Relaxed structures: Fm-3m TaC(100) on F-43m InAs(100)

4 cells of TaC(100) on 2 of InAs(100), with [01-1] along [001]; the film is strained by −3.4% and −3.4% in the plane and +0.9% along its normal. The learned potential PET-MAD placed the film on the substrate, for up to three pairs of terminations. DFT then relaxed up to 6 Å on each side of the interface, with the rest of the substrate held and the rest of the film rigid, and the same atoms of each slab alone.

The interface (16 As, 24 C, 16 In and 24 Ta atoms), relaxed in r2SCAN+rVV10:
80
Lattice="4.3047 4.3047 0 -4.3047 4.3047 0 0 0 50.4" pbc="T T F"
In -4.298 4.301 7.328
As -1.806 4.308 7.453
As 1.816 4.307 7.453
In -2.152 2.154 9.052
In 2.153 2.156 9.054
As 0 2.145 10.588
As 0 6.464 10.59
In 0 0 12.098
In 0 4.305 12.098
As -2.152 4.305 13.62
As 2.152 4.305 13.62
In -2.152 2.152 15.142
In 2.152 2.152 15.142
As 0 2.152 16.664
As 0 6.457 16.664
In 0 0 18.186
In 0 4.305 18.186
As -2.152 4.305 19.708
As 2.152 4.305 19.708
In -2.152 2.152 21.23
In 2.152 2.152 21.23
As 0 2.152 22.752
As 0 6.457 22.752
In 0 0 24.274
In 0 4.305 24.274
As -2.139 4.304 25.798
As 2.139 4.304 25.795
In 2.152 2.155 27.344
In 2.153 6.453 27.343
As 0.004 1.767 28.885
As 0.004 6.834 28.885
In -0.052 4.301 29.247
C 0 4.301 31.623
C -2.153 6.454 31.627
C 2.151 6.453 31.627
Ta -0.001 2.117 31.747
Ta -0.001 6.486 31.748
C -0.002 8.606 31.66
Ta -2.16 4.301 31.82
Ta 2.157 4.301 31.823
C -0.001 2.149 33.922
C -2.15 4.301 33.91
Ta -0.002 4.301 33.946
C 2.147 4.301 33.912
C -0.001 6.453 33.922
Ta -2.154 6.453 33.96
Ta 2.151 6.454 33.96
Ta -0.001 8.606 33.974
Ta -0.001 2.15 36.132
Ta -2.156 4.301 36.147
Ta 2.154 4.301 36.147
Ta -0.001 6.452 36.132
C -0.001 4.301 36.212
C -2.153 6.454 36.22
C 2.151 6.454 36.22
C -0.001 8.606 36.222
C -0.001 2.149 38.443
C -2.154 4.301 38.443
Ta -0.001 4.301 38.443
C 2.151 4.301 38.443
Ta -2.154 6.454 38.443
C -0.001 6.454 38.443
Ta 2.151 6.454 38.443
Ta -0.001 8.606 38.443
Ta -0.004 2.15 40.637
Ta -2.156 4.302 40.637
Ta 2.148 4.302 40.637
Ta -0.004 6.455 40.637
C 2.146 2.149 40.719
C -0.006 4.302 40.719
C 4.298 4.302 40.719
C 2.146 6.454 40.719
Ta 0 0 42.801
Ta -2.152 2.152 42.801
Ta 2.152 2.152 42.801
Ta 0 4.305 42.801
C 0 2.152 43.06
C -2.153 4.304 43.06
C 2.152 4.304 43.06
C 0 6.456 43.06

The strained slab of Fm-3m TaC(100) alone (24 C and 24 Ta atoms), relaxed in r2SCAN+rVV10:
48
Lattice="4.3047 4.3047 0 -4.3047 4.3047 0 0 0 25.6" pbc="T T F"
C -0.003 4.295 7.061
C -2.155 6.447 7.061
C 2.15 6.447 7.061
C -0.003 8.599 7.061
Ta -0.003 2.142 7.306
Ta -2.155 4.295 7.306
Ta 2.15 4.295 7.306
Ta -0.003 6.447 7.306
C -0.003 2.142 9.394
C -2.155 4.295 9.394
C 2.15 4.295 9.394
C -0.003 6.447 9.394
Ta -0.003 4.295 9.465
Ta -2.155 6.447 9.465
Ta 2.15 6.447 9.465
Ta -0.003 8.599 9.465
Ta -0.002 2.143 11.622
Ta -2.155 4.295 11.622
Ta 2.15 4.295 11.622
Ta -0.003 6.447 11.622
C -0.002 4.295 11.703
C -2.155 6.447 11.703
C 2.15 6.447 11.703
C -0.002 8.6 11.703
C -0.003 2.142 13.928
C -2.155 4.295 13.928
Ta -0.003 4.295 13.928
C 2.15 4.295 13.928
Ta -2.155 6.447 13.928
C -0.003 6.447 13.928
Ta 2.15 6.447 13.928
Ta -0.003 8.599 13.928
Ta -0.006 2.143 16.121
Ta -2.158 4.296 16.121
Ta 2.147 4.296 16.121
Ta -0.006 6.448 16.121
C -0.008 4.295 16.204
C -2.16 6.448 16.204
C 2.145 6.448 16.204
C -0.008 8.6 16.204
Ta -0.002 4.298 18.285
Ta -2.154 6.451 18.285
Ta 2.151 6.451 18.285
Ta -0.002 8.603 18.285
C -0.002 2.145 18.545
C -2.154 4.298 18.545
C 2.15 4.298 18.545
C -0.002 6.45 18.545

The interface (16 As, 24 C, 16 In and 24 Ta atoms), relaxed in r2SCAN+rVV10:
80
Lattice="4.3047 4.3047 0 -4.3047 4.3047 0 0 0 51.2" pbc="T T F"
As 2.148 4.309 6.852
In 2.151 2.656 8.768
In 2.152 5.948 8.782
As 0.004 2.158 10.222
As -0.005 6.462 10.221
In -4.281 4.311 11.77
In -0.024 4.31 11.769
As -2.152 4.305 13.282
As 2.152 4.305 13.282
In -2.152 2.152 14.804
In 2.152 2.152 14.804
As 0 2.152 16.326
As 0 6.457 16.326
In 0 0 17.847
In 0 4.305 17.847
As -2.152 4.305 19.369
As 2.152 4.305 19.369
In -2.152 2.152 20.891
In 2.152 2.152 20.891
As 0 2.152 22.413
As 0 6.457 22.413
In 0 0 23.935
In 0 4.305 23.935
As -2.152 4.305 25.457
As 2.152 4.305 25.457
In -2.136 2.188 26.999
In -2.135 6.423 26.984
As 0.03 2.152 28.516
As 0.007 6.452 28.518
In 0.622 4.296 30.004
In 3.761 4.298 30.009
As -2.105 4.742 30.964
C 0.051 2.136 32.923
C 2.213 4.282 32.943
C 0.07 6.44 32.92
C -2.092 4.267 32.965
Ta -2.091 2.106 33.135
Ta -4.269 4.284 33.056
Ta 0.086 4.285 33.058
Ta -2.092 6.461 33.068
C -2.09 2.141 35.218
C -4.245 4.291 35.23
Ta -2.09 4.298 35.239
C 0.065 4.291 35.231
C -2.09 6.442 35.218
Ta 0.076 2.141 35.269
Ta 2.214 4.291 35.282
Ta 0.048 6.444 35.27
Ta -2.089 2.136 37.439
C 0.063 2.137 37.525
Ta -4.237 4.29 37.462
C -2.089 4.289 37.506
Ta 0.059 4.29 37.459
C 2.216 4.288 37.53
Ta -2.089 6.44 37.464
C 0.063 6.442 37.525
C -2.088 2.138 39.753
Ta 0.064 2.138 39.753
C -4.24 4.29 39.753
Ta -2.088 4.29 39.753
C 0.064 4.29 39.753
Ta 2.217 4.29 39.753
C -2.088 6.442 39.753
Ta 0.064 6.442 39.753
Ta -2.091 2.139 41.946
Ta -4.243 4.291 41.946
Ta 0.061 4.291 41.946
Ta -2.091 6.444 41.946
C 0.059 2.138 42.029
C -2.093 4.291 42.029
C 2.212 4.291 42.029
C 0.059 6.443 42.029
Ta 0.065 2.141 44.11
Ta -2.087 4.294 44.11
Ta 2.218 4.294 44.11
Ta 0.065 6.446 44.11
C -2.087 2.141 44.37
C -4.24 4.293 44.37
C 0.065 4.293 44.37
C -2.087 6.445 44.37
